Relaxed structures: Pnma SrCO3(100) on R-3c Ga2O3(0001)

1 cell of SrCO3(100) on 2 of Ga2O3(0001), with [010] along [1-210]; the film is strained by +2.7% and −2.4% in the plane and −0.5% along its normal. The learned potential PET-MAD placed the film on the substrate, for up to three pairs of terminations. DFT then relaxed up to 6 Å on each side of the interface, with the rest of the substrate held and the rest of the film rigid, and the same atoms of each slab alone.

The interface (14 C, 32 Ga, 90 O and 14 Sr atoms), relaxed in r2SCAN+rVV10:
150
Lattice="4.9855 0 0 0 8.6351 0 0 0 50.4" pbc="T T F"
Ga 0 2.878 6.672
Ga 2.492 7.196 6.672
O 1.554 0.06 6.806
O 4.154 1.317 6.807
O 1.766 2.94 6.805
O 4.047 4.377 6.806
O 1.662 5.634 6.807
O 4.259 7.258 6.805
Ga 2.492 1.438 7.695
Ga 4.984 5.756 7.695
Ga 4.985 0 8.049
Ga 2.492 4.318 8.049
O 3.268 0.106 9.045
O 0.952 1.434 9.046
O 3.258 2.776 9.045
O 0.775 4.424 9.045
O 3.445 5.751 9.046
O 0.765 7.094 9.045
Ga 4.985 2.879 9.902
Ga 2.492 7.196 9.902
Ga 2.493 1.44 10.465
Ga 0 5.757 10.465
O 4.229 1.568 11.296
O 1.513 2.878 11.296
O 4.229 4.188 11.296
O 1.736 5.886 11.296
O 4.005 7.196 11.296
O 1.736 8.506 11.296
Ga 0 0 12.12
Ga 2.493 4.318 12.12
Ga 0 2.878 12.708
Ga 2.493 7.196 12.708
O 3.473 0 13.533
O 0.756 1.31 13.533
O 3.249 3.008 13.533
O 0.98 4.318 13.533
O 3.249 5.628 13.533
O 0.756 7.325 13.533
Ga 2.493 1.439 14.357
Ga 0 5.757 14.357
Ga 0 0 14.945
Ga 2.493 4.318 14.945
O 1.736 0.129 15.77
O 4.005 1.439 15.77
O 1.736 2.749 15.77
O 4.229 4.447 15.77
O 1.513 5.757 15.77
O 4.229 7.067 15.77
Ga 0 2.878 16.594
Ga 2.493 7.196 16.594
Ga 2.493 1.439 17.182
Ga 0 5.757 17.182
O 0.75 1.54 18.031
O 3.479 2.862 17.981
O 0.771 4.173 17.968
O 3.255 5.906 17.98
O 0.973 7.223 18.014
O 3.241 8.519 18.041
Ga 2.507 4.324 18.739
Ga 4.972 8.629 18.891
Ga 0.005 2.843 19.406
Ga 2.494 7.228 19.42
O 4.013 4.308 20.125
O 1.686 5.661 20.14
O 1.736 2.932 20.212
O 4.241 1.306 20.333
O 4.242 7.36 20.271
O 1.552 0.001 20.401
Ga 4.975 5.771 21.082
Ga 2.509 1.433 21.242
Ga 2.473 4.286 21.443
Ga 0.024 0.059 21.787
O 3.437 5.694 22.203
O 0.823 4.526 22.299
O 3.201 2.792 22.422
O 3.303 0.092 22.695
O 0.872 1.522 22.727
O 0.732 7.186 22.705
Ga 4.929 3.103 22.909
Ga 2.534 7.076 22.889
O 4.019 4.106 24.523
C 2.853 4.68 24.564
O 2.797 6.01 24.634
O 1.796 4.021 24.68
Sr 2.639 1.634 24.857
Sr 0.308 6.107 25.304
O 0.177 1.654 25.837
C 0.197 0.373 25.972
O 4.086 8.342 26.014
O 1.328 8.383 26.009
O 2.738 3.274 27.262
C 2.741 4.559 27.262
O 1.633 5.219 27.306
O 3.854 5.211 27.261
Sr 0.242 3.143 28.087
Sr 2.741 7.482 28.082
C 0.248 0.247 29.026
O 1.36 0.889 29.012
O 4.12 0.888 29.015
O 0.248 7.591 28.986
O 1.618 4.003 30.099
O 3.861 4 30.098
C 2.74 4.634 30.091
O 2.741 5.917 30.147
Sr 2.739 1.732 31.021
Sr 0.247 6.048 31.066
O 0.246 1.598 31.941
C 0.247 0.315 31.993
O 1.369 8.32 31.986
O 4.11 8.32 31.986
C 2.739 4.551 33.038
O 1.617 5.182 33.046
O 3.861 5.181 33.046
O 2.738 3.269 33.083
Sr 0.247 3.133 34.008
Sr 2.739 7.45 33.963
C 0.247 0.231 34.936
O 1.368 0.862 34.928
O 4.111 0.863 34.928
O 0.246 7.583 34.888
O 1.618 4.003 35.985
O 3.861 4 35.984
C 2.74 4.634 35.977
O 2.741 5.917 36.033
Sr 2.739 1.732 36.906
Sr 0.247 6.048 36.952
O 0.246 1.598 37.827
C 0.247 0.315 37.879
O 1.369 8.32 37.872
O 4.11 8.32 37.872
O 2.738 3.263 38.998
C 2.739 4.551 38.958
O 1.627 5.194 38.972
O 3.851 5.193 38.967
Sr 2.739 7.459 39.835
Sr 0.248 3.126 39.942
O 0.248 7.585 40.698
C 0.248 0.244 40.774
O 1.36 0.879 40.767
O 4.121 0.878 40.776
O 2.74 5.875 41.906
O 1.626 3.95 42.009
O 3.851 3.947 42
C 2.739 4.581 41.95
Sr 0.245 6.128 42.672
Sr 2.742 1.537 42.872
O 1.36 8.186 43.6
O 4.127 8.188 43.633
C 0.252 0.203 43.676
O 0.255 1.492 43.697

The strained slab of Pnma SrCO3(100) alone (14 C, 42 O and 14 Sr atoms), relaxed in r2SCAN+rVV10:
70
Lattice="4.9855 0 0 0 8.6351 0 0 0 33.6" pbc="T T F"
C 2.745 4.531 7.12
O 2.746 5.819 7.091
O 1.634 3.879 7.173
O 3.856 3.878 7.185
Sr 0.252 5.853 7.927
Sr 2.742 1.822 8.107
C 0.249 0.268 8.838
O 1.364 8.271 8.788
O 4.12 8.271 8.785
O 0.25 1.565 8.886
C 2.743 4.562 10.019
O 1.629 5.197 10.019
O 3.857 5.198 10.021
O 2.743 3.267 10.094
Sr 2.742 7.45 10.839
Sr 0.25 3.145 10.951
C 0.249 0.236 11.834
O 1.363 0.878 11.825
O 4.121 0.878 11.824
O 0.249 7.581 11.791
O 1.62 4.008 12.913
O 3.863 4.005 12.912
C 2.742 4.639 12.905
O 2.743 5.922 12.961
Sr 2.741 1.737 13.834
Sr 0.249 6.053 13.88
C 0.249 0.32 14.807
O 0.248 1.603 14.755
O 1.371 8.325 14.8
O 4.112 8.325 14.799
O 2.74 3.274 15.897
C 2.741 4.556 15.852
O 1.619 5.187 15.86
O 3.863 5.186 15.86
Sr 0.249 3.138 16.822
Sr 2.741 7.455 16.777
O 1.37 0.867 17.742
O 4.113 0.868 17.742
O 0.248 7.588 17.702
C 0.249 0.236 17.75
O 1.62 4.008 18.799
O 3.863 4.005 18.798
C 2.742 4.639 18.791
O 2.743 5.922 18.847
Sr 2.741 1.737 19.72
Sr 0.249 6.053 19.766
O 0.248 1.603 20.641
C 0.249 0.32 20.693
O 1.371 8.325 20.686
O 4.112 8.325 20.685
O 2.74 3.268 21.812
C 2.741 4.556 21.772
O 1.629 5.199 21.786
O 3.853 5.198 21.781
Sr 2.741 7.464 22.648
Sr 0.25 3.131 22.756
O 0.25 7.59 23.512
C 0.25 0.249 23.587
O 1.362 0.884 23.58
O 4.123 0.883 23.59
O 2.742 5.88 24.72
O 1.628 3.955 24.823
O 3.853 3.953 24.814
C 2.741 4.586 24.764
Sr 0.247 6.133 25.486
Sr 2.744 1.542 25.686
O 1.362 8.191 26.414
O 4.129 8.194 26.446
C 0.254 0.208 26.489
O 0.257 1.497 26.51
